Relaxed structures from a DFT study of an O vacancy near the interface of orthorhombic Hf0.5Zr0.5O2(100) on amorphous SiO2

They can include metastable forms and reference structures, such as a clean host or a free molecule. Learned potentials proposed many of the starting structures, and made any amorphous part.

A reaction's end (HHf25O173Si37Zr25, charge +1), relaxed in r2SCAN:
261
Lattice="11.3069 0 0 0.0483 11.343 0 0 0 25.8547" pbc="T T T"
O 9.687 8.005 0.004
O 11.19 10.286 0.031
O 6.734 1.081 0.157
O 2.873 6.017 0.169
O 4.946 7.662 0.225
O 9.309 1.89 0.281
O 0.336 6.784 0.317
O 7.265 8.845 0.258
O 4.881 4.123 0.409
O 2.451 10.927 0.366
Zr 2.435 1.852 0.937
Zr 9.121 4.128 0.933
Hf 1.09 4.974 0.919
Hf 3.562 9.304 1.044
Zr 11.306 8.617 1.176
Zr 4.651 5.854 1.287
Zr 6.841 10.705 1.262
Hf 10.476 0.622 1.426
Hf 5.923 2.788 1.359
Hf 8.242 7.412 1.402
O 8.808 10.745 1.739
O 4.264 1.603 1.776
O 10.925 3.689 1.817
O 6.595 6.221 1.886
O 1.874 8.453 1.883
O 7.705 3.335 2.431
O 2.041 3.428 2.433
O 5.339 10.1 2.41
O 0.951 1.102 2.458
O 8.915 5.62 2.575
O 9.929 7.941 2.557
O 6.5 1.036 2.742
O 3.242 5.602 2.682
O 4.186 7.926 2.66
O 11.057 10.246 2.68
O 0.722 6.131 2.934
O 5.308 4.033 3.018
O 7.502 8.681 2.981
O 3.027 10.733 3.031
O 9.8 1.623 3.109
Zr 4.611 0.525 3.612
Zr 0.28 2.86 3.604
Zr 7.088 5.12 3.642
Zr 2.435 7.344 3.608
Zr 9.288 9.718 3.711
Hf 7.962 1.823 4.014
Hf 3.435 4.08 4.011
Hf 10.328 6.319 4.003
Hf 5.664 8.617 3.962
Hf 1.271 10.898 3.975
O 3.493 1.992 4.454
O 10.342 4.251 4.503
O 5.872 6.546 4.546
O 1.253 8.804 4.5
O 8.098 11.11 4.53
O 0.526 1.294 5.034
O 5.08 10.36 5.04
O 7.321 3.568 5.062
O 2.768 5.825 5.139
O 9.59 8.112 5.056
O 1.686 3.572 5.237
O 8.484 5.852 5.204
O 6.193 1.323 5.338
O 3.948 8.105 5.252
O 10.728 10.397 5.268
O 4.686 4.261 5.716
O 0.198 6.526 5.723
O 6.952 8.824 5.694
O 2.485 11.083 5.726
O 9.188 2.027 5.757
Zr 4.591 6.356 6.233
Zr 2.317 1.816 6.287
Zr 9.138 4.098 6.259
Zr 0.097 8.643 6.263
Zr 6.869 10.922 6.288
Hf 10.386 0.642 6.609
Hf 8.146 7.459 6.575
Hf 3.667 9.697 6.61
Hf 5.874 2.919 6.665
Hf 1.391 5.145 6.671
O 1.968 8.55 7.129
O 4.15 1.748 7.184
O 10.959 3.998 7.172
O 8.697 10.84 7.173
O 0.843 1.141 7.61
O 9.912 7.963 7.644
O 7.676 3.428 7.739
O 3.193 5.66 7.729
O 5.42 10.26 7.683
O 8.757 5.727 7.803
O 11.064 10.222 7.823
O 4.354 7.949 7.863
O 6.549 1.176 7.985
O 2.003 3.405 7.95
O 7.521 8.557 8.322
O 9.786 1.74 8.434
O 0.772 6.277 8.354
O 3.083 10.816 8.389
O 5.259 3.906 8.469
H 5.142 6.539 8.766
Zr 7.066 5.112 8.872
Zr 2.506 7.458 8.883
Zr 9.241 9.747 8.88
Zr 4.756 0.7 8.969
Zr 0.182 2.896 8.962
Hf 10.22 6.44 9.177
Hf 1.231 10.847 9.153
Hf 5.716 8.836 9.292
Hf 7.959 1.902 9.375
Hf 3.426 4.048 9.374
O 5.663 6.563 9.595
O 1.208 8.78 9.645
O 10.283 4.371 9.806
O 3.527 1.989 10.017
O 8.282 11.271 9.976
O 0.64 1.228 10.128
O 9.617 8.166 10.232
O 2.718 5.853 10.284
O 5.151 10.523 10.282
O 7.313 3.687 10.439
O 8.394 5.991 10.376
O 10.721 10.393 10.367
O 3.948 8.218 10.519
O 1.595 3.568 10.645
O 6.197 1.472 10.655
O 7.025 8.977 10.915
O 11.298 6.552 11.023
O 4.653 4.337 11.083
O 2.242 10.841 11.138
O 9.193 2.212 11.155
Zr 2.176 1.563 11.547
Zr 9.043 4.29 11.507
Zr 4.372 6.424 11.524
Zr 0.156 8.682 11.46
Hf 10.022 0.42 11.688
Zr 6.755 10.987 11.72
Hf 8.249 7.586 11.817
Hf 1.214 5.281 11.883
Hf 5.893 3.059 12.134
O 6.349 6.472 12.079
O 1.876 8.21 12.253
Hf 3.358 9.55 12.343
O 10.862 4.001 12.527
O 0.273 1.488 12.638
O 8.487 11.13 12.611
O 2.99 5.803 12.895
O 9.895 8.203 12.879
O 3.475 0.953 12.98
O 8.753 5.84 12.975
O 11.002 10.332 12.954
O 5.192 10.389 13.123
O 6.088 1.282 13.165
O 7.439 3.837 13.234
O 4.594 7.782 13.212
O 1.887 3.278 13.291
Si 0.272 2.881 13.439
Si 6.106 7.3 13.538
O 7.296 8.341 13.497
O 4.513 3.416 13.596
Si 4.804 0.505 13.817
O 0.774 5.863 13.806
Si 10.339 9.289 14.03
Si 7.801 5.187 14.145
O 2.687 9.861 14.185
Si 3.149 3.499 14.421
Si 2.245 6.115 14.385
O 6.469 6.064 14.56
O 0.306 8.703 14.816
O 11.018 2.699 14.888
O 9.206 9.617 15.131
O 2.855 4.869 15.222
O 2.53 7.441 15.23
Si 1.866 8.926 15.206
O 4.76 0.662 15.438
O 2.846 2.322 15.491
O 8.676 5.014 15.48
O 0.357 0.293 15.974
Si 11.053 1.765 16.212
Si 4.09 1.818 16.396
O 9.514 7.367 16.445
O 5.033 3.15 16.545
O 9.501 1.565 16.607
Si 9.207 8.957 16.633
Si 9.402 5.781 16.728
O 1.778 9.554 16.71
O 10.794 5.01 17.04
Si 0.543 10.504 17.156
O 0.538 2.632 17.321
O 7.483 3.073 17.306
O 7.78 9.156 17.422
O 10.447 9.693 17.396
Si 6.026 3.58 17.754
O 3.666 1.382 17.9
Si 8.682 2.168 17.86
Si 11.071 3.815 18.119
O 6.083 5.157 18.147
O 8.621 5.576 18.109
O 0.858 11.342 18.504
O 8.058 0.939 18.687
O 9.719 3.1 18.7
Si 7.073 8.92 18.896
Si 7.324 5.811 19.006
O 5.56 2.742 19.053
O 5.461 9.075 19.187
O 0.652 4.342 19.332
O 7.299 7.383 19.293
Si 4.255 1.841 19.362
O 1.276 6.912 19.688
O 7.803 9.949 19.907
Si 8.44 0.061 19.984
Si 0.311 10.958 19.978
O 0.548 9.381 20.078
O 10.066 11.266 20.097
O 4.724 0.533 20.158
O 3.291 2.656 20.398
O 7.469 5.06 20.423
Si 1.157 5.445 20.366
O 3.084 8.745 20.414
Si 1.551 8.246 20.574
Si 4.691 8.801 20.612
O 2.625 5.101 20.915
O 0.997 0.449 21.131
O 5.077 4.372 21.192
O 7.961 0.873 21.271
O 5.19 7.442 21.348
Si 3.568 3.914 21.42
Si 4.695 0.158 21.738
Si 6.579 4.616 21.693
O 0.181 5.531 21.663
O 5.075 9.931 21.715
O 1.087 7.946 22.104
O 7.209 3.254 22.267
O 3.265 0.413 22.383
Si 7.231 1.659 22.437
Si 1.694 0.657 22.555
O 5.743 1.052 22.583
O 6.497 5.765 22.837
Si 0.457 6.628 22.828
Si 5.467 7.018 22.889
O 3.383 3.684 23.022
O 1.401 2.137 23.147
O 4.09 6.683 23.659
O 10.402 6.79 23.68
O 6.182 8.213 23.747
O 1.223 10.928 23.668
O 8.102 1.404 23.786
O 1.609 6.206 23.869
Si 2.517 2.858 24.116
Si 2.824 6.946 24.663
O 3.321 1.745 24.958
O 2.654 8.477 25.165
Si 5.889 8.682 25.245
Si 7.932 1.914 25.279
Si 10.187 6.459 25.264
Si 1.143 11.111 25.253
O 1.877 3.593 25.473
O 10.682 4.804 25.508
O 7.441 3.417 25.643
O 5.216 10.11 25.628
O 0.601 1.238 25.782
O 8.64 5.915 25.818

A reaction's end (HHf25O173Si37Zr25, charge +1), relaxed in r2SCAN:
261
Lattice="11.3069 0 0 0.0483 11.343 0 0 0 25.8547" pbc="T T T"
O 9.672 8.003 0.007
O 11.177 10.289 0.027
O 6.723 1.078 0.157
O 2.861 6.019 0.178
O 4.937 7.656 0.219
O 9.297 1.893 0.287
O 0.32 6.78 0.327
O 7.253 8.842 0.261
O 4.87 4.124 0.415
O 2.439 10.926 0.369
Zr 2.425 1.853 0.944
Zr 9.104 4.125 0.942
Hf 1.076 4.968 0.916
Hf 3.553 9.303 1.035
Zr 11.289 8.621 1.174
Zr 4.637 5.854 1.293
Zr 6.829 10.703 1.263
Hf 10.467 0.625 1.429
Hf 5.911 2.783 1.359
Hf 8.229 7.411 1.411
O 8.798 10.744 1.741
O 4.253 1.601 1.782
O 10.91 3.694 1.825
O 6.576 6.227 1.898
O 1.859 8.454 1.877
O 7.688 3.334 2.435
O 2.031 3.431 2.437
O 5.326 10.097 2.408
O 0.938 1.108 2.463
O 8.888 5.621 2.595
O 4.173 7.925 2.647
O 9.919 7.939 2.562
O 6.489 1.033 2.743
O 3.232 5.603 2.696
O 11.046 10.249 2.676
O 0.707 6.127 2.944
O 5.294 4.029 3.02
O 7.491 8.682 2.982
O 3.013 10.736 3.034
O 9.786 1.624 3.113
Zr 4.6 0.519 3.617
Zr 0.266 2.867 3.614
Zr 2.42 7.355 3.595
Zr 7.056 5.12 3.654
Zr 9.278 9.723 3.707
Hf 7.949 1.82 4.017
Hf 3.432 4.082 4.023
Hf 10.317 6.305 4.007
Hf 5.653 8.604 3.959
Hf 1.258 10.904 3.978
O 3.498 2.001 4.465
O 10.322 4.25 4.517
O 1.235 8.808 4.493
O 8.088 11.106 4.528
O 5.837 6.541 4.559
O 0.51 1.302 5.039
O 5.071 10.342 5.035
O 7.293 3.562 5.068
O 2.756 5.839 5.149
O 9.571 8.112 5.062
O 1.678 3.577 5.239
O 8.449 5.842 5.246
O 3.909 8.106 5.228
O 6.178 1.302 5.337
O 10.718 10.399 5.268
O 4.701 4.287 5.726
O 0.179 6.534 5.721
O 6.946 8.803 5.691
O 2.474 11.093 5.721
O 9.165 2.024 5.766
Zr 4.495 6.378 6.245
Zr 2.306 1.816 6.295
Zr 9.1 4.082 6.299
Zr 0.101 8.651 6.269
Zr 6.858 10.9 6.294
Hf 10.372 0.639 6.614
Hf 8.193 7.473 6.565
Hf 3.66 9.701 6.612
Hf 5.857 2.882 6.666
Hf 1.346 5.146 6.677
H 6.428 6.25 7.101
O 1.952 8.556 7.125
O 4.138 1.757 7.2
O 10.926 4.013 7.187
O 8.687 10.825 7.168
O 0.828 1.14 7.613
O 9.919 7.957 7.637
O 7.621 3.45 7.73
O 3.138 5.661 7.705
O 5.413 10.243 7.673
O 8.675 5.751 7.849
O 4.325 7.957 7.81
O 11.046 10.226 7.83
O 1.981 3.404 7.945
O 6.532 1.172 7.985
O 7.522 8.54 8.3
O 9.767 1.755 8.426
O 5.246 4 8.408
O 0.751 6.278 8.358
O 3.07 10.815 8.377
Zr 2.52 7.447 8.883
Zr 9.222 9.745 8.897
Zr 4.755 0.648 8.986
Zr 0.177 2.891 8.973
Zr 6.955 5.177 8.994
Hf 10.202 6.422 9.187
Hf 1.223 10.84 9.156
Hf 5.719 8.721 9.281
Hf 7.945 1.919 9.366
Hf 3.42 4.051 9.353
O 5.718 6.611 9.617
O 1.215 8.78 9.641
O 10.286 4.361 9.816
O 3.53 1.985 9.989
O 8.272 11.278 9.953
O 0.62 1.222 10.134
O 9.615 8.156 10.225
O 2.73 5.835 10.261
O 5.154 10.467 10.275
O 7.309 3.706 10.431
O 8.422 5.977 10.433
O 10.713 10.388 10.372
O 3.911 8.206 10.499
O 6.19 1.464 10.647
O 1.601 3.56 10.636
O 7.044 8.96 10.913
O 4.682 4.315 11.04
O 11.309 6.55 11.018
O 2.265 10.851 11.124
O 9.17 2.211 11.163
Zr 4.455 6.417 11.445
Zr 2.189 1.565 11.535
Zr 9.059 4.288 11.537
Zr 0.155 8.673 11.454
Hf 10.034 0.425 11.693
Zr 6.757 10.967 11.7
Hf 8.256 7.579 11.843
Hf 1.246 5.287 11.869
Hf 5.906 3.052 12.145
O 6.391 6.415 12.133
O 1.867 8.224 12.259
Hf 3.378 9.528 12.311
O 10.883 4.007 12.53
O 0.29 1.497 12.64
O 8.492 11.111 12.587
O 3.034 5.819 12.846
O 9.906 8.205 12.884
O 3.502 1.001 12.964
O 8.784 5.834 13.017
O 11.008 10.341 12.957
O 5.19 10.398 13.108
O 6.111 1.278 13.165
O 7.453 3.838 13.242
O 4.622 7.784 13.156
O 1.909 3.296 13.281
Si 0.297 2.89 13.441
O 7.295 8.332 13.512
O 4.539 3.436 13.588
Si 6.112 7.28 13.555
Si 4.814 0.513 13.806
O 0.82 5.879 13.783
Si 10.358 9.292 14.032
Si 7.809 5.184 14.168
O 2.707 9.882 14.154
Si 2.3 6.14 14.338
Si 3.171 3.52 14.408
O 6.479 6.064 14.603
O 0.331 8.709 14.811
O 11.047 2.704 14.893
O 9.225 9.611 15.138
O 2.9 4.9 15.194
O 2.578 7.466 15.188
Si 1.896 8.943 15.178
O 4.762 0.673 15.427
O 2.86 2.349 15.483
O 8.676 4.997 15.508
O 0.37 0.292 15.976
Si 11.067 1.764 16.213
Si 4.099 1.832 16.387
O 9.529 7.356 16.448
O 5.048 3.158 16.543
O 9.511 1.568 16.601
Si 9.231 8.947 16.638
Si 9.414 5.772 16.743
O 1.814 9.561 16.688
O 10.805 4.999 17.049
Si 0.572 10.495 17.149
O 0.548 2.621 17.333
O 7.493 3.075 17.308
O 7.807 9.151 17.435
O 10.48 9.677 17.394
Si 6.038 3.584 17.755
O 3.67 1.393 17.89
Si 8.688 2.163 17.856
Si 11.079 3.803 18.129
O 8.643 5.577 18.132
O 6.101 5.16 18.153
O 0.894 11.317 18.506
O 8.055 0.935 18.677
O 9.725 3.087 18.705
Si 7.086 8.918 18.904
Si 7.338 5.811 19.019
O 5.563 2.746 19.052
O 5.471 9.067 19.185
O 0.655 4.328 19.346
O 7.313 7.383 19.309
Si 4.256 1.846 19.355
O 1.266 6.904 19.695
O 7.805 9.954 19.916
Si 8.447 0.066 19.977
Si 0.32 10.952 19.974
O 4.719 0.534 20.149
O 0.541 9.374 20.101
O 10.075 11.273 20.064
O 3.292 2.66 20.393
O 7.473 5.059 20.436
Si 1.152 5.438 20.376
O 3.082 8.733 20.403
Si 1.549 8.236 20.579
Si 4.689 8.792 20.604
O 2.621 5.101 20.928
O 0.995 0.448 21.132
O 5.076 4.373 21.194
O 7.986 0.886 21.267
O 5.185 7.436 21.348
Si 3.567 3.912 21.422
Si 4.693 0.154 21.728
Si 6.576 4.613 21.7
O 0.174 5.523 21.671
O 5.063 9.926 21.707
O 1.097 7.932 22.113
O 7.202 3.251 22.276
O 3.267 0.42 22.381
Si 7.237 1.655 22.433
Si 1.694 0.657 22.554
O 5.753 1.037 22.57
O 6.489 5.761 22.845
Si 0.452 6.621 22.835
Si 5.458 7.014 22.89
O 3.386 3.677 23.025
O 1.399 2.136 23.149
O 4.08 6.679 23.659
O 10.396 6.789 23.686
O 6.173 8.212 23.745
O 1.222 10.929 23.669
O 8.098 1.399 23.789
O 1.598 6.194 23.882
Si 2.515 2.856 24.118
Si 2.817 6.941 24.665
O 3.315 1.744 24.966
O 2.645 8.473 25.163
Si 5.88 8.678 25.244
Si 7.922 1.912 25.28
Si 10.175 6.456 25.269
Si 1.133 11.114 25.253
O 1.869 3.593 25.473
O 10.667 4.8 25.51
O 7.429 3.415 25.644
O 5.206 10.106 25.626
O 0.592 1.24 25.786
O 8.628 5.912 25.831

A reaction's end (HHf25O173Si37Zr25, charge +1), relaxed in r2SCAN:
261
Lattice="11.3069 0 0 0.0483 11.343 0 0 0 25.8547" pbc="T T T"
O 9.684 7.997 -0.001
O 11.186 10.281 0.028
O 6.727 1.073 0.153
O 2.865 6.008 0.17
O 4.931 7.66 0.235
O 9.304 1.872 0.279
O 0.33 6.77 0.316
O 7.255 8.834 0.276
O 4.876 4.108 0.408
O 2.447 10.919 0.374
Zr 2.436 1.845 0.94
Zr 9.117 4.115 0.929
Hf 1.085 4.959 0.915
Hf 3.556 9.301 1.065
Zr 11.313 8.607 1.166
Zr 4.648 5.841 1.279
Zr 6.835 10.704 1.265
Hf 10.478 0.611 1.427
Hf 5.922 2.774 1.357
Hf 8.245 7.401 1.404
O 8.803 10.728 1.745
O 4.265 1.586 1.779
O 10.92 3.673 1.814
O 6.589 6.209 1.882
O 1.876 8.432 1.891
O 7.703 3.32 2.427
O 2.042 3.425 2.429
O 5.356 10.089 2.433
O 0.954 1.091 2.458
O 9.941 7.925 2.545
O 8.907 5.606 2.574
O 6.502 1.028 2.74
O 3.26 5.599 2.688
O 4.193 7.929 2.684
O 11.059 10.236 2.675
O 0.734 6.1 2.929
O 5.309 4.018 3.021
O 7.512 8.644 3.014
O 3.033 10.716 3.03
O 9.798 1.605 3.113
Zr 4.618 0.516 3.619
Zr 0.277 2.852 3.605
Zr 7.071 5.109 3.636
Zr 2.451 7.331 3.626
Zr 9.287 9.708 3.702
Hf 7.961 1.813 4.013
Hf 3.436 4.08 4.019
Hf 10.342 6.284 3.982
Hf 5.67 8.595 3.989
Hf 1.276 10.884 3.973
O 3.492 1.983 4.451
O 10.341 4.227 4.508
O 1.255 8.796 4.495
O 8.091 11.094 4.539
O 5.894 6.541 4.566
O 0.517 1.28 5.032
O 9.587 8.083 5.026
O 7.316 3.557 5.06
O 2.767 5.815 5.138
O 5.086 10.348 5.063
O 1.684 3.557 5.235
O 8.5 5.814 5.202
O 6.18 1.323 5.327
O 3.963 8.082 5.274
O 10.717 10.38 5.269
O 4.677 4.256 5.725
O 0.191 6.521 5.711
O 2.486 11.075 5.722
O 9.17 2.01 5.768
O 6.953 8.812 5.772
Zr 2.329 1.802 6.286
Zr 9.101 4.076 6.298
Zr 4.602 6.342 6.309
Zr 0.092 8.626 6.254
Zr 6.857 10.933 6.297
Hf 8.169 7.387 6.494
Hf 10.396 0.64 6.593
Hf 3.675 9.684 6.615
Hf 5.882 2.922 6.667
Hf 1.375 5.131 6.651
O 1.941 8.565 7.119
O 4.154 1.732 7.193
O 10.934 3.998 7.174
O 8.685 10.799 7.189
O 0.844 1.142 7.599
O 9.874 7.988 7.628
O 3.148 5.652 7.713
O 5.457 10.218 7.729
O 7.66 3.42 7.753
O 8.694 5.756 7.837
O 11.089 10.24 7.818
O 1.988 3.4 7.944
O 4.279 7.973 7.856
O 6.553 1.163 7.976
O 0.74 6.281 8.331
O 9.786 1.722 8.431
O 5.227 3.914 8.448
O 7.497 8.419 8.407
O 3.103 10.81 8.384
Zr 6.885 5.208 8.911
Zr 2.477 7.435 8.867
Zr 9.338 9.831 8.891
Zr 4.77 0.687 8.98
Zr 0.173 2.896 8.96
H 7.841 7.877 9.136
Hf 10.2 6.436 9.171
Hf 1.265 10.853 9.155
Hf 7.949 1.942 9.363
Hf 3.4 4.057 9.365
Hf 5.546 8.769 9.359
O 5.675 6.632 9.639
O 1.191 8.782 9.637
O 10.283 4.387 9.805
O 3.531 1.987 10.015
O 8.301 11.277 9.985
O 0.661 1.239 10.108
O 9.558 8.2 10.204
O 2.704 5.849 10.269
O 5.07 10.517 10.344
O 7.3 3.708 10.433
O 8.39 6.024 10.399
O 10.742 10.423 10.367
O 3.864 8.232 10.531
O 6.203 1.463 10.627
O 1.592 3.572 10.636
O 6.973 8.951 10.915
O 11.289 6.584 11.011
O 9.183 2.23 11.145
O 4.662 4.334 11.052
O 2.225 10.846 11.132
Zr 2.174 1.57 11.541
Zr 9.025 4.317 11.501
Zr 4.433 6.421 11.46
Zr 0.162 8.696 11.463
Hf 9.989 0.435 11.69
Zr 6.738 10.973 11.71
Hf 1.213 5.298 11.862
Hf 8.233 7.59 11.866
Hf 5.902 3.067 12.116
O 6.367 6.421 12.149
O 1.852 8.263 12.288
Hf 3.364 9.582 12.358
O 10.856 4.02 12.515
O 0.257 1.505 12.614
O 8.464 11.127 12.615
O 2.998 5.828 12.846
O 9.893 8.218 12.879
O 3.469 0.915 12.971
O 8.761 5.846 13.004
O 10.982 10.355 12.955
O 6.079 1.287 13.136
O 7.433 3.846 13.239
O 4.598 7.789 13.176
O 5.212 10.386 13.154
O 1.885 3.281 13.273
Si 0.264 2.896 13.42
O 7.276 8.335 13.525
O 4.505 3.407 13.562
Si 6.088 7.284 13.57
Si 4.809 0.511 13.816
O 0.788 5.879 13.781
Si 10.338 9.305 14.033
Si 7.795 5.189 14.164
O 2.697 9.883 14.203
Si 2.267 6.137 14.341
Si 3.148 3.511 14.397
O 6.469 6.068 14.614
O 0.307 8.723 14.817
O 11.025 2.703 14.874
O 9.199 9.617 15.133
O 2.877 4.891 15.182
O 2.537 7.455 15.208
Si 1.868 8.937 15.207
O 4.771 0.691 15.433
O 2.85 2.344 15.48
O 8.675 5.004 15.496
O 0.354 0.294 15.97
Si 11.056 1.77 16.198
Si 4.092 1.844 16.39
O 9.511 7.365 16.446
O 5.034 3.174 16.548
O 9.501 1.578 16.589
Si 9.203 8.954 16.634
Si 9.404 5.78 16.737
O 1.774 9.553 16.716
O 10.799 5.013 17.044
Si 0.538 10.506 17.155
O 0.543 2.634 17.309
O 7.485 3.076 17.31
O 7.776 9.152 17.425
O 10.441 9.695 17.395
Si 6.031 3.588 17.76
O 3.663 1.4 17.891
Si 8.687 2.168 17.851
Si 11.078 3.812 18.116
O 8.632 5.577 18.125
O 6.093 5.162 18.163
O 0.796 0.005 18.503
O 8.072 0.931 18.67
O 9.726 3.094 18.695
Si 7.069 8.918 18.899
Si 7.334 5.814 19.022
O 5.562 2.742 19.054
O 5.455 9.06 19.184
O 0.661 4.329 19.332
O 7.31 7.386 19.308
Si 4.253 1.845 19.357
O 1.273 6.903 19.686
O 7.786 9.957 19.908
Si 8.437 0.064 19.979
Si 0.306 10.952 19.977
O 4.715 0.529 20.146
O 0.553 9.376 20.065
O 10.059 11.249 20.109
O 3.293 2.658 20.397
O 7.475 5.065 20.44
Si 1.158 5.436 20.367
O 3.082 8.731 20.418
Si 1.546 8.237 20.57
Si 4.688 8.792 20.612
O 2.626 5.1 20.921
O 0.993 0.44 21.132
O 5.079 4.375 21.196
O 7.958 0.895 21.253
Si 3.57 3.913 21.423
O 5.19 7.439 21.356
Si 4.692 0.155 21.726
Si 6.578 4.619 21.705
O 0.179 5.521 21.661
O 5.072 9.929 21.708
O 1.072 7.942 22.098
O 7.205 3.257 22.283
O 3.264 0.41 22.376
Si 7.228 1.661 22.432
Si 1.693 0.65 22.554
O 5.74 1.05 22.571
Si 0.449 6.622 22.824
O 6.489 5.765 22.852
Si 5.461 7.019 22.899
O 3.385 3.677 23.024
O 1.402 2.13 23.146
O 4.082 6.688 23.667
O 10.395 6.778 23.677
O 1.227 10.921 23.67
O 8.096 1.39 23.78
O 6.174 8.215 23.759
O 1.603 6.207 23.868
Si 2.519 2.848 24.115
Si 2.813 6.946 24.669
O 3.32 1.734 24.959
O 2.638 8.474 25.179
Si 7.929 1.901 25.274
Si 10.181 6.449 25.261
Si 5.88 8.678 25.259
Si 1.144 11.105 25.254
O 1.877 3.584 25.47
O 10.676 4.792 25.504
O 7.44 3.406 25.637
O 5.211 10.107 25.644
O 0.602 1.232 25.785
O 8.636 5.905 25.821
